Relaxed point defects in InAl3N4 (Pmn21)

Each is one defect in a periodic cell, named by the atoms that it adds and removes. Nearby atoms may have rearranged, and its site needn't be the most stable one. Unless it was free, the lattice is the bulk crystal's, which may come from another functional.

One N vacancy (Al24In8N31, charge +3), loosely relaxed in r2SCAN:
63
Lattice="6.417 5.5464 -5.1782 6.417 -5.5464 -5.1782 -6.417 5.5464 -5.1782" pbc="T T T"
N 6.417 4.672 -13.35
Al 4.804 3.673 -12.947
Al 8.03 3.672 -12.947
N 1.744 3.626 -11.051
N 4.658 3.628 -11.055
N 8.176 3.629 -11.055
N 6.417 1.134 -11.039
N 1.763 9.149 -11.042
N 3.213 0.885 -10.767
N 9.622 0.885 -10.766
N 3.164 6.411 -10.767
Al 1.646 1.896 -10.382
In 0 4.637 -10.352
Al 4.804 1.85 -10.344
Al 8.03 1.849 -10.345
In 6.416 4.359 -10.251
Al 3.194 4.55 -10.329
Al 1.552 7.409 -10.341
N 3.217 -1.138 -8.463
N 9.616 -1.137 -8.463
N -1.499 1.932 -8.468
N 1.499 1.931 -8.468
N 4.953 1.934 -8.467
N 7.881 1.934 -8.467
N -1.463 7.478 -8.458
N 1.463 7.477 -8.458
N 3.199 4.411 -8.445
Al 0 0.951 -8.302
N 6.417 -0.874 -8.177
N 0 4.662 -8.162
N 6.418 4.673 -8.149
In 3.232 0.893 -7.782
In 9.603 0.894 -7.782
Al 6.417 0.995 -7.767
Al -1.59 3.674 -7.762
Al 1.59 3.674 -7.763
Al 0 6.535 -7.752
Al 4.829 -1.84 -7.74
Al 8.005 -1.84 -7.74
Al 4.783 3.656 -7.747
Al 8.051 3.656 -7.746
In -3.167 6.42 -7.746
In 3.168 6.42 -7.744
N 4.674 -1.92 -5.872
N 6.417 1.112 -5.876
N -1.738 3.619 -5.872
N 1.738 3.619 -5.872
N 4.655 3.603 -5.864
N 6.418 -4.426 -5.808
N 3.254 0.864 -5.589
In 6.417 4.578 -5.262
Al 4.772 -3.651 -5.203
Al 3.224 -0.997 -5.152
Al 4.866 1.863 -5.163
Al -3.225 4.593 -5.168
Al 3.226 4.593 -5.168
In -0.001 4.653 -5.169
Al -2.007 2.06 -4.996
Al 2.008 2.06 -4.996
N 3.218 -1.135 -3.267
N -1.468 1.918 -3.265
N 1.468 1.919 -3.264
Al 0 0.989 -2.559

One N vacancy (Al24In8N31, charge -3), loosely relaxed in r2SCAN:
63
Lattice="6.417 5.5464 -5.1782 6.417 -5.5464 -5.1782 -6.417 5.5464 -5.1782" pbc="T T T"
N 6.417 4.746 -13.334
In 3.237 6.482 -12.96
Al 4.84 3.676 -12.939
Al 7.998 3.685 -12.938
N 1.758 3.601 -11.124
N 4.678 3.627 -11.067
N 8.163 3.629 -11.064
N 6.421 1.227 -10.991
N 1.72 9.167 -11.045
N 3.19 6.403 -10.769
N 3.193 0.88 -10.717
N 9.648 0.881 -10.71
Al 3.186 4.534 -10.371
In 6.419 4.63 -10.359
Al 1.572 7.397 -10.355
Al 1.6 1.923 -10.346
Al 4.805 1.887 -10.337
Al 8.036 1.887 -10.336
In 0.002 10.195 -10.338
In 0.008 4.66 -10.097
N 4.961 1.901 -8.453
N 7.879 1.904 -8.451
N 3.365 4.365 -8.506
N -1.404 7.513 -8.482
N 1.405 7.533 -8.49
N 3.186 -1.108 -8.44
N 9.652 -1.119 -8.444
N -1.456 2.034 -8.441
N 1.456 2.042 -8.441
N 6.418 -0.919 -8.308
N 6.42 4.661 -8.163
Al 4.825 -1.887 -7.796
Al 8.01 -1.888 -7.798
In 3.18 0.946 -7.78
Al 6.419 0.921 -7.795
In -3.088 6.392 -7.767
In 3.073 6.384 -7.766
Al 0.001 1.093 -7.738
Al 4.872 3.642 -7.746
Al 7.971 3.646 -7.747
Al -1.666 3.861 -7.734
Al 1.673 3.879 -7.741
Al 0.016 6.315 -7.729
N 4.666 -1.94 -5.941
N 6.417 1.137 -5.941
N 4.7 3.617 -5.864
N 6.419 -4.417 -5.843
N 0 1.134 -5.834
N -1.832 3.547 -5.814
N 1.828 3.55 -5.822
N 3.228 0.86 -5.59
In -0.002 4.641 -5.421
Al 4.82 -3.623 -5.168
Al 3.237 -1.01 -5.19
Al 4.847 1.847 -5.174
Al -1.64 1.839 -5.128
Al 1.638 1.841 -5.133
Al -3.235 4.547 -5.143
Al 3.236 4.547 -5.147
N 3.068 -1.172 -3.322
N 1.497 1.87 -3.254
N -1.505 1.867 -3.249
Al -0.002 0.979 -2.562

One N vacancy (Al24In8N31, charge +1), loosely relaxed in r2SCAN:
63
Lattice="6.417 5.5464 -5.1782 6.417 -5.5464 -5.1782 -6.417 5.5464 -5.1782" pbc="T T T"
N 6.419 4.642 -13.359
Al 4.809 3.655 -12.931
Al 8.031 3.67 -12.937
N 8.161 3.609 -11.053
N 1.75 9.159 -11.051
N 6.418 1.124 -11.042
N 1.746 3.621 -11.035
N 4.674 3.611 -11.044
N 3.221 0.865 -10.795
N 3.215 6.419 -10.766
N 9.639 0.878 -10.744
Al 1.647 1.843 -10.565
Al 1.611 7.413 -10.351
Al 4.813 1.869 -10.341
Al 8.026 1.871 -10.345
Al 3.219 4.557 -10.35
In 6.425 4.614 -10.349
N -1.394 1.923 -8.455
N 7.864 1.925 -8.458
N 3.211 4.422 -8.451
N -1.455 7.467 -8.476
N 1.476 7.47 -8.46
N 3.196 -1.084 -8.448
N 9.63 -1.126 -8.439
N 4.896 1.911 -8.449
N 6.416 -0.875 -8.162
N 0.02 4.655 -8.179
N 6.413 4.667 -8.168
In 2.99 1.019 -7.857
Al 8.014 -1.86 -7.766
Al 4.802 -1.839 -7.752
In 9.621 0.916 -7.781
Al 6.385 0.991 -7.752
Al -1.585 3.669 -7.751
Al 4.818 3.66 -7.752
Al 8.02 3.668 -7.758
Al 0.008 6.549 -7.758
In 3.22 6.476 -7.759
Al -0.052 0.902 -7.69
Al 1.63 3.812 -7.684
N 6.425 -4.43 -5.857
N 4.678 -1.933 -5.868
N 6.417 1.13 -5.862
N -1.741 3.616 -5.869
N 4.669 3.62 -5.87
N 0 1.12 -5.84
N 1.739 3.627 -5.843
N 3.192 0.878 -5.602
Al 4.822 -3.669 -5.168
Al 3.207 -0.994 -5.194
In 6.409 -0.898 -5.198
Al -1.617 1.877 -5.159
Al 1.615 1.868 -5.157
Al 4.798 1.865 -5.195
Al -3.209 4.543 -5.163
In -0.018 4.649 -5.159
In 6.42 4.615 -5.195
Al 3.224 4.558 -5.149
N 3.222 -1.159 -3.289
N -1.47 1.948 -3.274
N 1.47 1.929 -3.264
In 3.231 0.877 -2.654
Al -0.007 0.993 -2.594

One N vacancy (Al24In8N31, charge -1), relaxed in r2SCAN:
63
Lattice="6.417 5.5464 -5.1782 6.417 -5.5464 -5.1782 -6.417 5.5464 -5.1782" pbc="T T T"
N 6.415 4.646 -13.37
Al 4.808 3.685 -12.94
Al 8.043 3.687 -12.936
N 1.779 3.717 -11.182
N 6.401 1.15 -11.011
N 4.679 3.624 -11.047
N 8.177 3.615 -11.039
N 1.738 9.163 -11.037
N 3.216 6.445 -10.769
N 3.148 0.912 -10.745
N 9.634 0.881 -10.75
Al 1.564 2.038 -10.355
Al 3.216 4.579 -10.378
In 6.427 4.633 -10.361
Al 4.766 1.871 -10.315
Al 8.021 1.874 -10.333
In 0.029 4.614 -10.333
Al 1.605 7.417 -10.342
N 3.239 -1.18 -8.465
N 9.639 -1.118 -8.508
N 3.209 4.425 -8.485
N -1.371 1.906 -8.433
N 4.867 1.882 -8.424
N 7.861 1.911 -8.446
N -1.459 7.501 -8.431
N 1.467 7.474 -8.449
N 6.409 -0.881 -8.223
N 6.41 4.651 -8.17
N -0.054 4.735 -8.137
Al 1.549 3.655 -7.911
Al 4.825 -1.874 -7.761
Al 8.016 -1.85 -7.844
In 9.65 0.909 -7.79
Al 6.372 0.97 -7.753
Al 4.792 3.641 -7.763
In 3.211 6.454 -7.768
Al 0.13 0.949 -7.712
In 2.956 0.9 -7.728
Al -1.591 3.664 -7.742
Al 8.007 3.653 -7.739
Al -0.01 6.58 -7.726
N 1.746 3.59 -5.965
N 6.43 -4.411 -5.874
N 4.692 -1.941 -5.864
N 6.423 1.112 -5.855
N -1.754 3.626 -5.866
N 4.682 3.604 -5.878
N -0.017 1.128 -5.828
N 3.269 0.843 -5.423
Al 4.844 -3.673 -5.153
Al 1.643 1.842 -5.214
Al -1.614 1.887 -5.155
Al 3.207 4.538 -5.219
Al -3.218 4.571 -5.155
In 0.012 4.632 -5.237
In 6.415 4.649 -5.197
Al 3.235 -1.01 -5.139
Al 4.826 1.858 -5.145
N -1.46 1.916 -3.272
N 1.46 1.934 -3.314
N 3.204 -1.179 -3.242
In 3.204 0.901 -2.627
Al 0.013 0.99 -2.592

One Al vacancy (Al23In8N32, charge -3), relaxed in r2SCAN:
63
Lattice="6.417 5.5464 -5.1782 6.417 -5.5464 -5.1782 -6.417 5.5464 -5.1782" pbc="T T T"
N 6.418 4.657 -13.342
Al 4.814 3.664 -12.949
Al 8.017 3.671 -12.933
In 3.198 6.415 -12.907
N 1.776 3.865 -11.189
N 6.476 1.168 -11.06
N 4.683 3.615 -11.055
N 1.753 9.146 -11.051
N 8.178 3.622 -11.043
N 3.517 0.697 -10.753
N 9.579 0.883 -10.755
N 3.227 6.443 -10.727
Al 4.849 1.865 -10.354
In 0.056 4.534 -10.358
In 6.421 4.621 -10.365
In 0.044 10.271 -10.37
Al 8.04 1.881 -10.333
Al 3.194 4.536 -10.349
Al 1.596 7.402 -10.346
N 3.205 -1.174 -8.456
N 9.653 -1.126 -8.487
N -1.501 1.912 -8.455
N 4.986 1.951 -8.46
N -1.492 7.465 -8.458
N 1.46 7.472 -8.46
N 7.887 1.918 -8.439
N 3.221 4.428 -8.436
N 6.378 -0.864 -8.226
N 1.425 1.954 -8.223
N -0.011 4.679 -8.158
N 6.433 4.652 -8.199
In 3.158 0.933 -7.976
Al 4.816 -1.871 -7.75
Al 8.009 -1.858 -7.785
Al -1.609 3.666 -7.771
Al 8.025 3.676 -7.759
Al -0.016 6.545 -7.768
In 3.226 6.462 -7.759
Al -0.002 1.001 -7.744
Al 6.407 0.983 -7.733
Al 1.602 3.664 -7.731
Al 4.83 3.677 -7.737
In -3.269 6.494 -7.621
N 6.169 -4.508 -5.97
N 4.658 -1.925 -5.862
N -1.717 3.54 -5.9
N 4.686 3.608 -5.861
N -0.023 1.087 -5.83
N 6.404 1.111 -5.844
N 1.734 3.666 -5.829
N 3.216 0.876 -5.642
Al 4.786 -3.693 -5.172
Al 3.219 -0.952 -5.173
Al -1.596 1.85 -5.161
Al 1.62 1.868 -5.234
Al 4.789 1.854 -5.177
Al -3.159 4.495 -5.18
Al 3.225 4.564 -5.179
In -0.043 4.675 -5.225
N 3.201 -1.107 -3.275
N -1.472 1.948 -3.3
N 1.459 1.928 -3.319
Al -0.013 0.998 -2.575

One In vacancy (Al24In7N32, charge -3), relaxed in r2SCAN:
63
Lattice="6.417 5.5464 -5.1782 6.417 -5.5464 -5.1782 -6.417 5.5464 -5.1782" pbc="T T T"
N 6.42 4.667 -13.357
Al 4.807 3.673 -12.93
Al 8.033 3.673 -12.931
N 1.811 3.558 -11.095
N 6.42 1.189 -11.046
N 4.685 3.641 -11.042
N 8.156 3.641 -11.043
N 1.764 9.168 -11.046
N 3.224 0.859 -10.758
N 9.617 0.859 -10.759
N 3.214 6.419 -10.767
Al 1.589 1.926 -10.367
Al 4.808 1.887 -10.352
Al 8.032 1.887 -10.352
Al 3.142 4.535 -10.368
In 6.42 4.642 -10.362
Al 1.567 7.374 -10.367
N 3.214 -1.128 -8.458
N 9.625 -1.128 -8.458
N -1.463 1.919 -8.464
N 1.469 1.919 -8.464
N 4.951 1.931 -8.47
N 7.888 1.931 -8.47
N 3.213 4.419 -8.456
N -1.466 7.484 -8.46
N 1.473 7.484 -8.461
N 6.42 -0.87 -8.259
N 6.42 4.663 -8.169
N 0.003 4.678 -7.952
In 3.215 0.904 -7.778
In 9.624 0.903 -7.779
Al 0.003 0.997 -7.771
Al -1.556 3.697 -7.797
Al 1.562 3.697 -7.797
Al 4.81 3.664 -7.751
Al 8.03 3.664 -7.751
Al 0.004 6.509 -7.791
In 3.214 6.459 -7.771
Al 4.857 -1.86 -7.71
Al 7.983 -1.859 -7.71
Al 6.42 0.969 -7.714
N 6.421 -4.452 -5.866
N 4.611 -1.99 -5.917
N 0.004 1.128 -5.873
N 6.421 1.244 -5.91
N -1.767 3.588 -5.88
N 1.774 3.588 -5.88
N 4.659 3.621 -5.867
N 3.21 0.872 -5.588
In 0.003 4.649 -5.299
Al 4.834 -3.622 -5.189
Al 3.281 -1.012 -5.19
Al 4.858 1.827 -5.189
Al -1.614 1.869 -5.174
Al 1.621 1.869 -5.174
Al -3.194 4.541 -5.167
Al 3.201 4.541 -5.167
In 6.42 4.61 -5.2
N 3.21 -1.127 -3.278
N -1.454 1.919 -3.294
N 1.46 1.919 -3.294
In 3.209 0.912 -2.592
Al 0.003 0.993 -2.577

One interstitial Al atom (Al25In8N32, charge +3), loosely relaxed in r2SCAN:
65
Lattice="6.417 5.5464 -5.1782 6.417 -5.5464 -5.1782 -6.417 5.5464 -5.1782" pbc="T T T"
N 6.418 4.618 -13.34
Al 4.822 3.635 -12.922
Al 8.012 3.634 -12.921
N 6.417 1.054 -11.077
N 1.663 3.562 -10.954
N 4.66 3.588 -11.045
N 8.177 3.587 -11.044
N 1.767 9.203 -11.033
N 3.309 0.801 -10.802
N 9.524 0.799 -10.805
N 3.198 6.4 -10.761
Al 1.803 1.733 -10.459
Al 4.842 1.848 -10.374
Al 7.992 1.847 -10.374
Al 3.208 4.52 -10.325
In 6.419 4.584 -10.319
Al 1.639 7.476 -10.348
In 0 10.163 -10.341
Al -0.005 2.832 -9.413
N -1.41 1.93 -8.512
N 1.408 1.931 -8.514
N 4.926 1.942 -8.49
N 7.908 1.942 -8.49
N -1.454 7.439 -8.475
N 1.452 7.439 -8.475
N 3.215 -1.148 -8.413
N 9.619 -1.148 -8.415
N 3.223 4.394 -8.442
N -0.001 4.49 -8.338
N 6.417 -0.859 -8.081
N 6.417 4.673 -8.121
In 3.233 0.883 -7.76
In 9.6 0.882 -7.762
Al 6.417 1.073 -7.831
In 3.181 6.42 -7.826
Al -0.001 6.484 -7.797
Al 4.813 -1.906 -7.73
Al 8.022 -1.905 -7.732
Al 0 0.865 -7.668
Al -1.7 3.676 -7.673
Al 1.698 3.676 -7.676
Al 4.825 3.677 -7.737
Al 8.008 3.677 -7.737
N 6.417 1.341 -5.944
N 4.651 3.656 -5.855
N 6.416 -4.341 -5.754
N 4.759 -1.986 -5.77
N 0 1.075 -5.823
N -1.725 3.571 -5.827
N 1.725 3.571 -5.829
N 3.22 0.853 -5.582
In 6.421 -0.614 -5.515
Al 4.613 -3.818 -5.285
Al 4.778 1.929 -5.169
Al 3.211 -1.027 -5.143
Al -1.6 1.827 -5.133
Al 1.6 1.827 -5.134
Al -3.177 4.516 -5.133
Al 3.177 4.515 -5.135
In 0.001 4.607 -5.127
N 3.193 -1.151 -3.261
N -1.468 1.906 -3.235
N 1.467 1.907 -3.238
In 3.233 0.875 -2.645
Al 0 0.987 -2.546

One interstitial In atom (Al24In9N32, charge +3), loosely relaxed in r2SCAN:
65
Lattice="6.417 5.5464 -5.1782 6.417 -5.5464 -5.1782 -6.417 5.5464 -5.1782" pbc="T T T"
N 6.417 4.624 -13.336
Al 4.828 3.644 -12.915
Al 8.006 3.644 -12.915
N 6.417 1.115 -11.029
N 1.701 3.553 -11.028
N 4.651 3.603 -11.043
N 8.184 3.603 -11.043
N 1.769 9.191 -11.037
N 3.305 0.792 -10.803
N 9.53 0.792 -10.803
N 3.18 6.386 -10.744
Al 1.772 1.681 -10.438
Al 4.816 1.867 -10.377
Al 8.018 1.867 -10.377
Al 3.2 4.519 -10.315
In 6.417 4.577 -10.33
Al 1.637 7.469 -10.335
In 0 10.125 -10.335
In -0.001 3.138 -9.459
N -1.47 1.9 -8.458
N 1.468 1.899 -8.458
N 4.893 1.963 -8.507
N 7.94 1.963 -8.507
N -1.448 7.455 -8.467
N 1.448 7.455 -8.467
N 3.195 -1.147 -8.416
N 9.638 -1.147 -8.416
N 3.2 4.385 -8.43
N 6.417 -0.854 -8.141
N 6.417 4.644 -8.143
Al 6.416 1.162 -7.938
N 0 4.585 -7.946
Al 4.773 -1.952 -7.815
Al 8.061 -1.953 -7.816
In 3.162 6.411 -7.817
Al 0 6.515 -7.756
Al -0.001 0.881 -7.683
In 3.251 0.867 -7.737
In 9.582 0.866 -7.736
Al 4.817 3.682 -7.738
Al 8.017 3.682 -7.738
Al -1.73 3.658 -7.566
Al 1.729 3.657 -7.566
In 6.42 -0.596 -5.964
N 6.417 1.394 -5.995
N 4.648 3.644 -5.859
N 6.417 -4.43 -5.798
N 4.718 -1.992 -5.85
N 0 1.072 -5.827
N -1.755 3.545 -5.738
N 1.755 3.545 -5.738
N 3.237 0.84 -5.567
Al 4.645 -3.866 -5.26
Al 4.78 1.921 -5.157
In 0.001 4.624 -5.231
Al 3.218 -1.027 -5.137
Al -1.604 1.791 -5.121
Al 1.604 1.79 -5.121
Al -3.201 4.517 -5.116
Al 3.201 4.517 -5.116
N 3.217 -1.16 -3.251
N -1.471 1.857 -3.241
N 1.47 1.857 -3.241
Al 0 0.944 -2.553
In 3.254 0.865 -2.639

One interstitial In atom (Al24In9N32, charge +1), loosely relaxed in r2SCAN:
65
Lattice="6.417 5.5464 -5.1782 6.417 -5.5464 -5.1782 -6.417 5.5464 -5.1782" pbc="T T T"
N 6.427 4.669 -13.37
Al 4.835 3.702 -12.943
Al 8 3.688 -12.929
N 1.89 3.469 -11.246
N 4.73 3.631 -11.063
N 8.164 3.64 -11.055
N 1.745 9.25 -11.078
N 6.414 1.234 -10.836
N 3.2 6.418 -10.787
N 3.241 0.866 -10.749
N 9.626 0.881 -10.714
Al 3.249 4.509 -10.473
Al 1.612 7.526 -10.48
Al 1.634 1.865 -10.362
Al 4.766 1.919 -10.299
Al 8.061 1.927 -10.305
In 6.438 4.645 -10.347
In 1.145 5.326 -9.183
N 3.151 -1.139 -8.488
N 9.684 -1.085 -8.452
N -1.431 1.966 -8.456
N 4.885 1.979 -8.456
N 7.936 1.983 -8.455
N 1.483 1.918 -8.449
N 3.139 4.435 -8.432
N 1.444 7.43 -8.436
N -1.461 7.492 -8.444
N 6.409 -0.873 -8.184
N 6.409 4.668 -8.17
Al 4.733 -1.931 -7.921
Al 8.115 -1.943 -7.898
Al 6.414 1.11 -7.867
In 3.221 0.87 -7.765
In 9.649 0.935 -7.792
Al 0.009 0.982 -7.77
Al 8.035 3.717 -7.771
In -3.193 6.445 -7.751
Al -1.598 3.675 -7.676
Al 4.817 3.69 -7.732
In 3.311 6.51 -7.66
Al 1.637 3.502 -7.498
N 0.01 4.698 -7.54
Al -0.117 6.682 -7.473
N 4.542 -2.038 -6.031
N 6.397 1.316 -6.022
N 6.421 -4.402 -5.858
In 6.325 -1.006 -5.924
N 0.02 1.117 -5.886
N 4.667 3.657 -5.864
N -1.797 3.565 -5.791
N 1.81 3.546 -5.681
N 3.254 0.848 -5.589
In -0.007 4.638 -5.254
Al 4.827 -3.669 -5.151
Al 3.231 -1.005 -5.177
Al -1.597 1.826 -5.19
Al 4.827 1.895 -5.185
Al -3.215 4.572 -5.173
In 6.41 4.661 -5.194
Al 1.637 1.783 -5.14
Al 3.242 4.567 -5.127
N 3.255 -1.126 -3.281
N 1.48 1.847 -3.301
N -1.431 1.877 -3.325
Al 0.023 0.978 -2.569
